Relaxed structures from a DFT study of interstitial Cu at the perfect screw dislocation in Si (Fd-3m)

They can include metastable forms and reference structures, such as a clean host or a free molecule. Learned potentials proposed many of the starting structures, and made any amorphous part.

The defect in the dipole's cell (CuSi576, charge -1), relaxed in r2SCAN:
577
Lattice="20.3435 -18.8596 1.9249 19.8426 18.8596 -1.9245 0 0 15.3992" pbc="T T T"
Si 28.89 9.811 -0.963
Si 13.284 8.965 -0.687
Si 26.657 9.066 -0.744
Si 13.279 6.609 -0.625
Si 15.503 9.774 -0.553
Si 24.411 13.011 -0.579
Si 17.76 5.878 -0.464
Si 24.435 5.924 -0.548
Si 19.978 6.687 -0.458
Si 19.971 9.043 -0.498
Si 22.192 9.848 -0.543
Si 15.505 12.131 -0.518
Si 22.187 12.206 -0.488
Si 17.722 12.936 -0.445
Si 17.789 3.524 -0.325
Si 17.7 15.291 -0.313
Si 19.91 16.108 -0.293
Si 15.737 0.365 -0.029
Si 39.056 0.388 0.007
Si 19.846 18.459 -0.045
Si 13.573 -0.454 0.05
Si 5.594 0.44 0.083
Si 28.794 0.54 0.325
Si 24.651 -3.513 0.408
Si 13.509 -2.813 0.361
Si 5.485 2.784 0.361
Si 34.524 3.477 0.387
Si 32.304 2.663 0.512
Si 11.323 -3.703 0.643
Si 26.874 -2.721 0.566
Si 7.718 3.504 0.613
Si 11.308 -6.022 0.717
Si 7.712 5.878 0.71
Si 30.011 6.67 0.838
Si 29.151 -9.05 0.935
Si 29.157 -6.691 0.863
Si 30.021 9.028 0.916
Si 9.056 -6.689 1.039
Si 9.928 9.006 0.985
Si 9.928 6.644 1.059
Si 31.37 -5.916 1.194
Si 27.743 3.679 1.223
Si 27.759 6.001 1.157
Si 12.163 9.756 1.197
Si 25.544 9.85 1.227
Si 31.371 -3.543 1.291
Si 14.408 5.844 1.346
Si 25.545 12.214 1.294
Si 6.763 -2.665 1.378
Si 12.204 2.675 1.352
Si 16.63 6.647 1.436
Si 23.32 6.708 1.389
Si 16.624 9.004 1.388
Si 23.316 9.066 1.362
Si 18.844 9.811 1.427
Si 14.384 12.912 1.398
Si 4.543 -3.486 1.499
Si 33.594 -2.801 1.537
Si 25.558 2.794 1.503
Si 14.424 3.486 1.492
Si 21.1 5.907 1.473
Si 18.837 12.166 1.474
Si 21.055 12.973 1.46
Si 10.287 -0.551 1.604
Si 18.912 2.738 1.633
Si 21.122 3.551 1.604
Si 21.026 15.326 1.603
Si 33.499 -0.456 1.834
Si 25.502 0.433 1.804
Si 23.337 -0.382 1.906
Si 2.194 0.417 1.907
Si 12.407 0.352 1.885
Si 18.986 0.387 1.902
Si 35.716 0.361 1.919
Si 16.782 -0.431 1.955
Si 6.674 -0.341 2.03
Si 19.153 -16.12 2.179
Si 21.366 -15.306 2.202
Si 21.285 -3.539 2.214
Si 16.837 -2.783 2.189
Si 21.347 -12.951 2.334
Si 19.094 -6.699 2.342
Si 14.625 -3.59 2.292
Si 23.495 -2.723 2.264
Si 35.656 2.706 2.262
Si 4.359 3.574 2.288
Si 16.882 -12.218 2.372
Si 23.566 -12.149 2.413
Si 16.878 -9.86 2.423
Si 23.568 -9.792 2.447
Si 19.1 -9.056 2.384
Si 14.636 -5.945 2.421
Si 21.313 -5.894 2.356
Si 14.658 -13.02 2.462
Si 25.794 -6.633 2.525
Si 10.158 -2.775 2.511
Si 12.414 -9.091 2.619
Si 25.788 -8.988 2.587
Si 12.42 -6.742 2.628
Si 28.043 -3.506 2.601
Si 31.152 3.486 2.551
Si 28.031 -5.872 2.718
Si 8.813 2.864 2.659
Si 31.15 5.851 2.689
Si 28.789 0.562 2.844
Si 8.71 0.558 2.934
Si 28.892 9.829 2.894
Si 7.936 -5.869 3.031
Si 11.059 5.844 3.05
Si 32.515 -6.754 3.118
Si 28.901 2.873 3.068
Si 26.655 6.723 3.137
Si 26.66 9.078 3.132
Si 7.948 -3.5 3.153
Si 30.254 -2.781 3.223
Si 11.062 3.478 3.187
Si 13.284 6.631 3.232
Si 13.279 8.992 3.169
Si 24.434 5.933 3.31
Si 19.968 9.038 3.348
Si 15.504 9.781 3.299
Si 22.189 9.845 3.3
Si 15.499 12.137 3.334
Si 24.409 12.999 3.259
Si 24.449 3.577 3.431
Si 17.754 5.871 3.383
Si 19.973 6.681 3.387
Si 22.186 12.2 3.356
Si 17.717 12.944 3.408
Si 34.716 -3.591 3.454
Si 3.394 -2.717 3.482
Si 15.562 2.699 3.473
Si 22.239 2.773 3.55
Si 17.778 3.515 3.52
Si 17.693 15.299 3.543
Si 36.927 -2.783 3.554
Si 19.904 16.11 3.564
Si 26.753 -0.345 3.699
Si 3.238 -0.378 3.823
Si 36.883 -0.43 3.792
Si 15.607 0.356 3.83
Si 22.292 0.423 3.82
Si 39.086 0.387 3.84
Si 19.829 18.459 3.837
Si 13.383 -0.461 3.933
Si 20.104 -0.4 3.853
Si 5.404 0.436 3.901
Si 32.501 0.36 3.863
Si 22.492 -16.093 4.101
Si 18.03 -15.342 4.138
Si 17.958 -3.568 4.129
Si 20.169 -2.751 4.109
Si 30.387 -0.56 4.128
Si 13.496 -2.805 4.211
Si 5.471 2.794 4.213
Si 34.519 3.49 4.247
Si 18.008 -12.986 4.276
Si 24.688 -12.932 4.34
Si 20.228 -12.179 4.269
Si 20.224 -9.821 4.311
Si 15.76 -6.725 4.334
Si 22.443 -6.658 4.307
Si 17.978 -5.923 4.261
Si 24.642 -3.486 4.253
Si 13.539 -12.24 4.431
Si 15.759 -9.082 4.364
Si 22.447 -9.017 4.357
Si 24.666 -5.85 4.406
Si 26.86 -2.666 4.376
Si 32.297 2.686 4.385
Si 26.912 -12.153 4.513
Si 13.54 -9.887 4.499
Si 26.913 -9.798 4.529
Si 11.263 -3.526 4.459
Si 7.657 3.681 4.499
Si 11.269 -5.901 4.553
Si 7.67 6 4.576
Si 29.148 -6.689 4.708
Si 30.017 6.655 4.679
Si 29.142 -9.048 4.777
Si 9.929 9.023 4.832
Si 30.02 9.018 4.759
Si 9.052 -6.668 4.898
Si 9.922 6.664 4.901
Si 31.401 -6.024 5.024
Si 27.795 5.903 5.015
Si 31.412 -3.705 5.096
Si 27.797 3.536 5.101
Si 12.16 9.772 5.07
Si 25.53 9.874 5.079
Si 25.532 12.227 5.149
Si 6.773 -2.697 5.199
Si 12.215 2.645 5.23
Si 14.409 5.831 5.195
Si 23.307 6.723 5.234
Si 16.626 9.001 5.237
Si 23.308 9.077 5.21
Si 4.551 -3.504 5.336
Si 14.433 3.469 5.347
Si 21.092 5.914 5.32
Si 16.63 6.642 5.286
Si 18.848 9.809 5.275
Si 18.842 12.166 5.319
Si 14.38 12.914 5.255
Si 21.063 12.974 5.308
Si 33.596 -2.811 5.382
Si 25.571 2.798 5.358
Si 21.039 15.33 5.449
Si 8.691 0.529 5.455
Si 18.904 2.741 5.478
Si 21.113 3.56 5.451
Si 25.669 0.452 5.641
Si 33.659 -0.452 5.701
Si 6.571 -0.373 5.734
Si 18.971 0.389 5.727
Si 16.782 -0.433 5.757
Si 23.452 -0.367 5.753
Si 2.194 0.415 5.81
Si 35.825 0.362 5.771
Si 12.305 0.321 5.88
Si 19.164 -16.122 6.025
Si 21.376 -15.313 6.049
Si 16.833 -2.782 6.03
Si 14.623 -3.594 6.137
Si 21.297 -3.526 6.069
Si 23.511 -2.708 6.123
Si 35.674 2.703 6.104
Si 4.356 3.573 6.144
Si 21.354 -12.957 6.183
Si 16.884 -12.21 6.225
Si 19.103 -9.048 6.237
Si 19.099 -6.691 6.196
Si 21.319 -5.883 6.208
Si 14.662 -13.012 6.321
Si 23.573 -12.154 6.263
Si 16.881 -9.852 6.276
Si 23.568 -9.798 6.296
Si 14.637 -5.948 6.262
Si 12.409 -9.087 6.442
Si 25.795 -9.016 6.431
Si 12.412 -6.73 6.431
Si 25.788 -6.653 6.37
Si 28 -3.499 6.423
Si 8.822 2.751 6.365
Si 31.123 3.483 6.422
Si 10.167 -2.884 6.505
Si 31.137 5.852 6.544
Si 28.011 -5.867 6.56
Si 30.361 -0.581 6.633
Si 28.891 9.816 6.738
Si 10.269 -0.579 6.783
Si 7.919 -5.863 6.89
Si 30.25 -2.885 6.931
Si 11.043 5.842 6.889
Si 26.649 6.731 6.946
Si 32.504 -6.735 7.008
Si 7.919 -3.498 7.032
Si 28.905 2.777 7.031
Si 11.03 3.475 7.007
Si 13.283 8.965 7.013
Si 26.656 9.078 6.958
Si 24.427 5.95 7.144
Si 13.279 6.61 7.076
Si 15.503 9.774 7.147
Si 24.413 13.009 7.122
Si 17.762 5.879 7.235
Si 19.979 6.688 7.241
Si 19.971 9.044 7.201
Si 22.193 9.849 7.155
Si 15.502 12.131 7.181
Si 22.188 12.206 7.211
Si 34.705 -3.591 7.307
Si 3.414 -2.72 7.324
Si 15.582 2.707 7.332
Si 24.436 3.604 7.265
Si 17.721 12.935 7.254
Si 36.914 -2.781 7.414
Si 22.233 2.778 7.388
Si 17.791 3.526 7.375
Si 17.698 15.29 7.387
Si 19.909 16.106 7.408
Si 32.382 0.32 7.569
Si 22.285 0.426 7.628
Si 3.371 -0.377 7.682
Si 20.082 -0.397 7.683
Si 26.657 -0.363 7.675
Si 36.856 -0.432 7.692
Si 15.739 0.365 7.672
Si 39.049 0.387 7.714
Si 19.844 18.458 7.657
Si 13.575 -0.454 7.751
Si 5.596 0.44 7.783
Si 28.775 0.559 7.901
Si 22.486 -16.091 7.964
Si 18.04 -15.337 7.983
Si 17.955 -3.56 7.979
Si 20.169 -2.747 7.96
Si 18.014 -12.983 8.123
Si 20.232 -12.177 8.115
Si 17.974 -5.917 8.111
Si 24.651 -3.497 8.108
Si 13.511 -2.812 8.062
Si 5.485 2.785 8.062
Si 34.519 3.471 8.083
Si 24.69 -12.931 8.2
Si 20.227 -9.821 8.16
Si 15.755 -9.079 8.216
Si 22.448 -9.016 8.205
Si 15.753 -6.722 8.185
Si 22.444 -6.658 8.157
Si 32.301 2.648 8.203
Si 13.525 -12.227 8.282
Si 13.526 -9.863 8.346
Si 24.667 -5.857 8.255
Si 11.324 -3.701 8.344
Si 26.866 -2.683 8.261
Si 7.718 3.506 8.312
Si 26.905 -12.131 8.411
Si 26.909 -9.781 8.406
Si 11.31 -6.02 8.417
Si 7.711 5.88 8.409
Si 30.014 6.67 8.535
Si 29.144 -9.035 8.628
Si 29.14 -6.671 8.556
Si 30.023 9.029 8.614
Si 9.057 -6.685 8.74
Si 9.926 9.013 8.678
Si 9.927 6.649 8.754
Si 31.36 -5.915 8.885
Si 27.751 3.686 8.917
Si 27.763 6.005 8.855
Si 12.16 9.761 8.895
Si 25.546 9.85 8.933
Si 31.354 -3.544 8.965
Si 14.409 5.845 9.046
Si 25.546 12.214 8.997
Si 6.764 -2.665 9.078
Si 12.205 2.676 9.051
Si 16.631 6.648 9.135
Si 23.318 6.717 9.09
Si 16.624 9.005 9.087
Si 23.315 9.071 9.064
Si 18.845 9.809 9.127
Si 14.379 12.912 9.095
Si 4.545 -3.488 9.199
Si 33.576 -2.804 9.233
Si 25.55 2.843 9.188
Si 14.425 3.487 9.192
Si 21.1 5.911 9.173
Si 18.837 12.164 9.173
Si 21.055 12.97 9.16
Si 10.288 -0.55 9.305
Si 18.916 2.741 9.333
Si 21.126 3.555 9.305
Si 21.027 15.323 9.303
Si 33.436 -0.464 9.533
Si 25.474 0.505 9.475
Si 23.335 -0.368 9.605
Si 2.193 0.416 9.608
Si 12.408 0.352 9.585
Si 18.992 0.391 9.604
Si 35.672 0.356 9.62
Si 16.786 -0.428 9.656
Si 6.676 -0.34 9.73
Si 19.152 -16.121 9.881
Si 21.364 -15.306 9.904
Si 21.301 -3.528 9.919
Si 16.84 -2.781 9.889
Si 21.347 -12.951 10.035
Si 19.099 -6.694 10.043
Si 14.627 -3.588 9.992
Si 23.515 -2.704 9.974
Si 35.644 2.701 9.963
Si 4.359 3.574 9.987
Si 16.881 -12.218 10.072
Si 23.566 -12.148 10.113
Si 16.879 -9.859 10.124
Si 23.568 -9.79 10.147
Si 19.102 -9.052 10.084
Si 14.637 -5.943 10.121
Si 21.319 -5.884 10.058
Si 14.656 -13.024 10.159
Si 25.791 -6.629 10.227
Si 10.158 -2.774 10.211
Si 31.149 3.471 10.236
Si 12.415 -9.09 10.319
Si 25.787 -8.984 10.287
Si 12.421 -6.741 10.329
Si 28.025 -3.501 10.294
Si 28.024 -5.865 10.425
Si 28.782 0.538 10.393
Si 8.813 2.866 10.358
Si 31.149 5.838 10.384
Si 8.711 0.559 10.633
Si 28.893 9.826 10.594
Si 7.936 -5.868 10.732
Si 28.904 2.835 10.746
Si 11.059 5.847 10.746
Si 32.507 -6.747 10.813
Si 26.661 6.71 10.843
Si 26.663 9.069 10.836
Si 7.948 -3.499 10.853
Si 30.236 -2.803 10.899
Si 11.062 3.481 10.885
Si 13.283 6.634 10.93
Si 13.277 8.996 10.867
Si 24.433 5.941 11.012
Si 19.968 9.037 11.05
Si 15.503 9.782 10.997
Si 22.19 9.841 11.005
Si 15.497 12.139 11.031
Si 24.409 12.999 10.961
Si 34.708 -3.592 11.149
Si 24.447 3.59 11.131
Si 17.754 5.872 11.082
Si 19.974 6.681 11.089
Si 22.186 12.198 11.058
Si 17.716 12.942 11.106
Si 3.394 -2.719 11.181
Si 15.564 2.699 11.173
Si 17.779 3.516 11.22
Si 17.691 15.298 11.239
Si 36.92 -2.785 11.252
Si 26.737 -0.332 11.325
Si 22.242 2.775 11.25
Si 19.903 16.109 11.262
Si 3.24 -0.378 11.522
Si 36.864 -0.432 11.485
Si 15.608 0.358 11.53
Si 22.3 0.426 11.525
Si 39.072 0.385 11.535
Si 19.827 18.459 11.529
Si 13.384 -0.46 11.632
Si 20.111 -0.398 11.557
Si 32.431 0.348 11.594
Si 5.405 0.436 11.6
Si 22.492 -16.094 11.802
Si 18.022 -15.346 11.838
Si 17.962 -3.566 11.829
Si 20.175 -2.75 11.811
Si 30.296 -0.592 11.773
Si 13.495 -2.804 11.91
Si 5.471 2.794 11.912
Si 34.502 3.479 11.949
Si 18.005 -12.989 11.976
Si 24.687 -12.932 12.04
Si 20.226 -12.178 11.969
Si 20.226 -9.819 12.012
Si 15.76 -6.726 12.034
Si 22.454 -6.649 12.009
Si 17.979 -5.922 11.96
Si 24.678 -3.469 11.963
Si 13.535 -12.245 12.129
Si 15.758 -9.084 12.064
Si 22.45 -9.011 12.057
Si 24.68 -5.84 12.115
Si 26.912 -2.639 12.104
Si 32.273 2.683 12.092
Si 26.911 -12.153 12.212
Si 13.539 -9.891 12.197
Si 26.914 -9.799 12.227
Si 11.263 -3.527 12.159
Si 7.657 3.682 12.198
Si 11.268 -5.902 12.253
Si 7.671 6.001 12.275
Si 29.151 -6.696 12.408
Si 30.016 6.644 12.376
Si 29.144 -9.051 12.476
Si 9.931 9.02 12.531
Si 30.019 9.009 12.457
Si 9.052 -6.67 12.598
Si 9.924 6.663 12.601
Si 31.399 -6.019 12.726
Si 27.804 5.866 12.717
Si 31.404 -3.697 12.789
Si 27.812 3.482 12.797
Si 12.16 9.775 12.77
Si 25.531 9.87 12.779
Si 25.532 12.224 12.849
Si 6.773 -2.697 12.898
Si 12.214 2.647 12.929
Si 14.408 5.832 12.893
Si 23.311 6.714 12.943
Si 16.625 9.002 12.936
Si 23.31 9.07 12.915
Si 4.551 -3.504 13.036
Si 14.433 3.47 13.045
Si 21.093 5.911 13.023
Si 16.63 6.643 12.986
Si 18.847 9.809 12.975
Si 18.842 12.166 13.019
Si 14.383 12.915 12.955
Si 21.062 12.974 13.008
Si 33.591 -2.815 13.08
Si 25.574 2.787 13.051
Si 21.038 15.331 13.148
Cu 28.291 -0.688 13.177
Si 8.69 0.529 13.155
Si 18.904 2.74 13.178
Si 21.114 3.556 13.152
Si 25.677 0.445 13.311
Si 33.643 -0.456 13.399
Si 6.57 -0.373 13.434
Si 18.972 0.388 13.427
Si 16.783 -0.433 13.457
Si 23.451 -0.379 13.455
Si 2.193 0.415 13.505
Si 35.812 0.361 13.467
Si 12.303 0.322 13.579
Si 19.159 -16.124 13.724
Si 21.372 -15.315 13.748
Si 16.832 -2.784 13.728
Si 14.621 -3.595 13.836
Si 21.3 -3.529 13.769
Si 23.518 -2.717 13.823
Si 35.667 2.701 13.803
Si 4.356 3.572 13.843
Si 21.352 -12.959 13.882
Si 16.878 -12.215 13.924
Si 19.101 -9.051 13.936
Si 19.099 -6.694 13.895
Si 21.32 -5.885 13.908
Si 14.654 -13.021 14.02
Si 23.572 -12.156 13.962
Si 16.878 -9.857 13.976
Si 23.569 -9.8 13.995
Si 14.635 -5.95 13.961
Si 12.407 -9.092 14.141
Si 25.798 -9.022 14.132
Si 12.41 -6.734 14.13
Si 25.793 -6.662 14.071
Si 28.022 -3.535 14.14
Si 8.822 2.751 14.065
Si 31.118 3.48 14.127
Si 10.166 -2.885 14.205
Si 31.131 5.848 14.247
Si 28.024 -5.899 14.274
Si 10.269 -0.579 14.482
Si 30.399 -0.585 14.454
Si 7.919 -5.864 14.59
Si 11.042 5.842 14.59
Si 26.653 6.715 14.64
Si 32.507 -6.73 14.708
Si 7.918 -3.499 14.732
Si 30.272 -2.9 14.655
Si 11.03 3.475 14.707
Si 28.912 2.744 14.762
Si 34.708 -3.591 15.004
Si 3.413 -2.719 15.022
Si 15.58 2.706 15.031
Si 24.444 3.568 14.972
Si 36.917 -2.782 15.111
Si 22.232 2.768 15.091
Si 32.429 0.342 15.297
Si 22.282 0.417 15.328
Si 3.369 -0.377 15.379
Si 20.079 -0.403 15.383
Si 26.689 -0.402 15.369
Si 36.866 -0.433 15.379
Si 22.486 -16.092 15.662
Si 18.035 -15.339 15.681
Si 17.95 -3.564 15.676
Si 20.162 -2.752 15.655
Si 18.011 -12.985 15.822
Si 20.23 -12.18 15.814
Si 17.971 -5.92 15.809
Si 24.69 -12.932 15.899
Si 20.225 -9.824 15.858
Si 15.752 -9.082 15.915
Si 22.447 -9.021 15.904
Si 15.751 -6.725 15.884
Si 22.443 -6.665 15.856
Si 13.522 -12.233 15.983
Si 13.524 -9.868 16.045
Si 24.668 -5.869 15.953
Si 26.906 -12.135 16.112
Si 26.913 -9.785 16.107
